Relaxed structures from a DFT study of interstitial F in amorphous In-Zn oxide (In:Zn = 5:1)

They can include metastable forms and reference structures, such as a clean host or a free molecule. Learned potentials proposed many of the starting structures, and made any amorphous part.

A periodic cell (FIn60O102Zn12, charge -1), relaxed in r2SCAN:
175
Lattice="13.2983 0 0 0 13.2983 0 0 0 13.2983" pbc="T T T"
O 5.933 11.237 0.021
In 12.515 5.335 0.243
Zn 6.326 13.161 0.207
In 0.691 11.708 0.35
O 11.044 6.893 0.35
In 7.884 10.386 0.365
O 0.809 0.665 0.523
O 0.498 3.703 0.515
In 6.828 5.441 0.472
In 4.27 7.513 0.474
O 8.507 8.336 0.527
In 10.958 9.028 0.748
O 3.28 2.679 0.831
O 2.945 12.174 0.757
O 0.638 6.767 0.917
In 10.156 13.039 0.855
O 13.042 9.777 0.959
O 2.956 8.97 1.071
O 9.875 10.844 1.131
F 12.089 12.287 1.271
O 3.355 5.566 1.414
O 11.465 1.553 1.74
Zn 10.461 3.428 1.663
O 5.921 7.128 1.722
O 6.106 0.955 1.786
O 8.583 5.744 1.9
In 5.064 2.678 2.023
In 1.841 3.752 2.101
O 6.055 4.5 2.266
O 11.654 4.837 2.322
Zn 10.461 6.392 2.374
O 8.917 2.725 2.548
In 7.847 7.833 2.507
In 0.052 0.505 2.557
O 7.579 9.996 2.61
O 0.945 11.787 2.578
In 1.275 7.2 2.774
O 10.225 8.364 2.797
Zn 2.893 11.913 2.753
O 9.314 13.011 2.804
Zn 4.737 5.936 2.887
Zn 13.111 10.258 2.943
In 7.564 1.008 3.194
In 9.544 10.77 3.221
O 0.865 2.282 3.261
In 7.814 4.393 3.398
O 3.566 3.234 3.457
O 1.072 5.216 3.541
In 10.507 1.415 3.689
O 0.049 8.504 3.746
O 3.206 0.221 3.762
O 3.059 7.379 3.767
O 4.182 10.946 3.852
O 12.046 0.071 4.066
O 11.462 10.479 4.11
O 6.44 2.646 4.259
In 12.371 4.639 4.338
O 7.627 6.717 4.302
O 6.665 12.727 4.344
In 6.475 10.59 4.374
O 10.961 6.218 4.615
In 2.27 1.801 4.736
In 11.474 8.326 4.735
O 5.693 8.736 4.706
In 3.662 9.127 4.738
O 4.722 5.537 4.824
O 8.785 1.358 4.927
O 11.322 2.938 4.859
In 2.543 5.506 5.041
O 8.557 10.892 5.112
In 4.694 12.89 5.083
In 4.762 3.449 5.243
O 8.333 4.368 5.363
Zn 6.035 6.983 5.399
In 11.941 11.991 5.546
In 9.114 6.214 5.754
In 8.383 12.894 5.904
O 4.156 1.425 5.956
O 2.651 3.637 5.995
O 9.763 8.253 6.038
O 0.78 1.313 6.167
In 7.579 2.65 6.247
O 0.021 4.791 6.223
O 5.428 11.466 6.447
O 10.61 0.133 6.515
O 2.085 6.73 6.544
O 0.386 11.447 6.51
In 11.039 2.183 6.745
O 3.267 9.302 6.739
O 12.449 8.172 6.759
Zn 9.163 10.022 6.837
O 7.041 0.814 7.122
O 11.037 10.781 7.121
O 5.662 3.554 7.197
In 0.946 3.166 7.29
O 5.654 7.088 7.311
O 9.242 2.871 7.478
In 0.199 6.477 7.459
In 1.055 13.154 7.617
O 8.554 11.797 7.708
In 12.858 9.968 7.836
O 8.954 6.167 7.894
In 3.458 7.478 7.851
In 4.43 1.795 7.972
In 10.453 7.667 8.011
In 4.07 10.742 8.033
O 12.313 2.752 8.201
In 6.643 12.317 8.27
O 2.252 1.747 8.449
In 10.498 12.418 8.403
In 5.807 5.264 8.492
Zn 6.865 8.404 8.484
O 8.717 9.012 8.532
O 2.415 11.923 8.583
O 4.733 13.084 8.568
O 11.875 6.157 8.839
O 6.015 10.244 8.912
O 12.629 12.937 8.853
O 1.393 7.19 9.076
O 0.995 4.208 9.203
O 3.973 5.923 9.335
O 11.459 8.972 9.34
In 8.909 2.629 9.428
O 3.731 8.879 9.45
O 0.573 10.294 9.62
O 10.008 0.85 9.65
O 7.173 4.077 9.684
In 12.161 4.147 9.789
O 6.652 6.925 9.818
O 4.81 2.245 9.978
In 8.515 5.782 9.993
O 10.082 4.161 10.275
In 1.747 2.426 10.364
In 1.844 8.795 10.357
In 9.573 9.601 10.427
O 10.238 11.668 10.378
O 6.85 12.694 10.42
In 1.779 5.682 10.523
In 4.657 0.168 10.611
In 1.815 11.864 10.571
In 11.997 0.311 10.699
O 9.732 7.276 10.806
In 11.857 7.298 10.762
In 4.769 7.358 10.773
O 13.005 2.205 11.048
In 6.057 10.609 11.022
Zn 12.453 10.28 11.121
O 4.076 11.492 11.064
O 2.455 0.568 11.204
In 8.817 13.153 11.193
In 6.263 2.795 11.321
O 8.235 2.109 11.42
O 2.613 3.994 11.431
O 12.909 5.511 11.376
O 0.103 8.416 11.51
O 7.943 10.098 11.575
O 13.231 12.075 11.662
O 2.671 7.247 11.751
O 10.978 9.407 12.005
Zn 9.432 3.657 12.121
O 5.031 8.931 12.176
O 1.92 10.326 12.173
O 8.288 5.285 12.259
O 10.889 0.679 12.426
O 5.024 0.921 12.504
O 5.146 6.09 12.471
Zn 9.284 6.937 12.74
In 3.834 4.447 12.965
O 5.799 3.604 13.129
O 11.028 3.697 13.125
In 3.89 10.562 13.079
In 12.54 2.109 13.175
O 8.269 12.752 13.178
In 2.94 0.826 13.268
In 1.177 8.497 13.256

A periodic cell (FIn60O102Zn12, charge -1), relaxed in HSE06:
175
Lattice="13.2983 0 0 0 13.2983 0 0 0 13.2983" pbc="T T T"
O 5.944 11.194 0.038
In 12.523 5.338 0.247
Zn 6.327 13.128 0.232
O 11.048 6.894 0.348
In 7.88 10.341 0.35
In 0.683 11.698 0.362
O 0.791 0.648 0.533
O 0.483 3.701 0.545
In 6.826 5.418 0.463
In 4.291 7.498 0.466
O 8.475 8.305 0.529
In 10.97 9.028 0.742
O 3.262 2.664 0.803
O 2.9 12.126 0.763
In 10.142 13.019 0.842
O 0.641 6.775 0.925
O 13.055 9.769 0.949
O 2.981 8.95 1.033
O 9.847 10.822 1.128
F 12.065 12.264 1.274
O 3.373 5.529 1.394
Zn 10.498 3.424 1.688
O 5.924 7.074 1.712
O 6.147 0.961 1.8
O 11.48 1.55 1.756
O 8.573 5.724 1.914
In 5.05 2.637 1.956
In 1.85 3.722 2.107
O 6.095 4.419 2.226
O 11.662 4.857 2.344
Zn 10.454 6.395 2.351
In 7.843 7.809 2.499
In 0.036 0.494 2.566
O 8.945 2.715 2.575
O 7.58 9.968 2.609
O 0.922 11.79 2.591
Zn 4.758 5.827 2.838
In 1.226 7.185 2.795
O 10.234 8.361 2.777
Zn 2.877 11.908 2.775
O 9.307 13.007 2.785
Zn 13.083 10.261 2.942
In 7.568 1.008 3.222
In 9.525 10.774 3.215
O 0.913 2.233 3.251
O 3.607 3.187 3.427
In 7.828 4.36 3.4
O 1.079 5.198 3.545
In 10.507 1.401 3.688
O 0.003 8.499 3.734
O 3.187 0.178 3.839
O 2.981 7.413 3.808
O 4.186 10.931 3.854
O 12.041 0.07 4.082
O 11.43 10.488 4.116
O 6.47 2.648 4.305
O 7.635 6.745 4.306
In 6.456 10.595 4.321
In 12.358 4.654 4.361
O 6.641 12.72 4.352
O 10.962 6.227 4.645
In 11.454 8.332 4.729
O 5.682 8.763 4.722
In 3.658 9.134 4.748
In 2.276 1.79 4.754
O 11.34 2.927 4.85
O 4.713 5.522 4.776
O 8.798 1.331 4.931
In 2.551 5.526 5.033
O 8.533 10.906 5.1
In 4.694 12.903 5.128
In 4.759 3.434 5.231
O 8.317 4.39 5.368
Zn 6.017 6.991 5.367
In 11.92 11.989 5.554
In 9.113 6.229 5.746
O 2.637 3.642 5.948
In 8.363 12.888 5.913
O 4.162 1.442 5.985
O 9.771 8.269 6.037
O 0.808 1.322 6.206
In 7.582 2.651 6.246
O 0.018 4.809 6.234
O 10.621 0.137 6.534
O 0.356 11.462 6.527
O 5.379 11.503 6.5
O 2.11 6.683 6.583
In 11.054 2.179 6.729
O 3.266 9.296 6.744
O 12.457 8.193 6.766
Zn 9.155 10.041 6.837
O 7.043 0.814 7.106
O 11.029 10.797 7.14
O 5.643 3.571 7.196
In 0.958 3.187 7.292
O 5.649 7.094 7.287
O 9.252 2.844 7.462
In 0.207 6.5 7.454
In 1.038 13.151 7.633
O 8.532 11.817 7.714
In 12.847 9.984 7.846
O 9.001 6.19 7.876
In 3.465 7.483 7.857
In 4.419 1.826 8.006
In 10.47 7.699 7.995
In 4.052 10.735 8.043
O 12.307 2.786 8.18
In 6.616 12.341 8.277
In 10.486 12.431 8.411
O 2.267 1.805 8.47
In 5.81 5.298 8.451
Zn 6.862 8.438 8.497
O 8.727 9.021 8.537
O 2.422 11.946 8.587
O 4.741 13.148 8.626
O 11.888 6.186 8.833
O 5.996 10.264 8.921
O 12.622 12.947 8.871
O 1.389 7.185 9.084
O 0.979 4.216 9.21
O 4 5.936 9.325
O 11.457 8.98 9.346
In 8.986 2.646 9.413
O 3.721 8.875 9.447
O 7.219 4.139 9.611
O 0.591 10.288 9.608
O 10.023 0.852 9.671
In 12.167 4.184 9.755
O 6.653 6.938 9.799
O 4.871 2.265 10.014
In 8.532 5.825 9.953
O 10.104 4.195 10.258
In 1.723 2.429 10.379
In 1.843 8.787 10.356
In 9.578 9.615 10.43
O 10.202 11.677 10.369
O 6.854 12.69 10.428
In 1.754 5.687 10.528
In 1.842 11.86 10.577
In 4.687 0.204 10.663
In 12.011 0.296 10.722
In 11.862 7.304 10.747
O 9.748 7.275 10.809
In 4.767 7.353 10.768
In 6.057 10.617 11.024
O 13.007 2.186 11.065
Zn 12.481 10.263 11.133
O 4.092 11.507 11.075
O 2.442 0.573 11.199
In 6.346 2.967 11.219
In 8.804 13.166 11.177
O 8.251 2.158 11.368
O 2.59 4.005 11.421
O 12.896 5.518 11.376
O 0.102 8.407 11.515
O 7.93 10.066 11.569
O 2.662 7.236 11.733
O 13.254 12.058 11.668
O 10.974 9.421 12.011
Zn 9.463 3.694 12.105
O 1.934 10.301 12.144
O 8.27 5.283 12.248
O 5.028 8.92 12.159
O 10.919 0.668 12.446
O 5.139 6.08 12.462
O 4.933 0.807 12.604
Zn 9.286 6.936 12.731
In 3.828 4.428 12.939
O 5.788 3.595 13.059
O 11.035 3.699 13.143
In 3.891 10.553 13.064
O 8.278 12.766 13.149
In 12.54 2.107 13.184
In 1.195 8.486 13.248
In 2.9 0.786 13.271
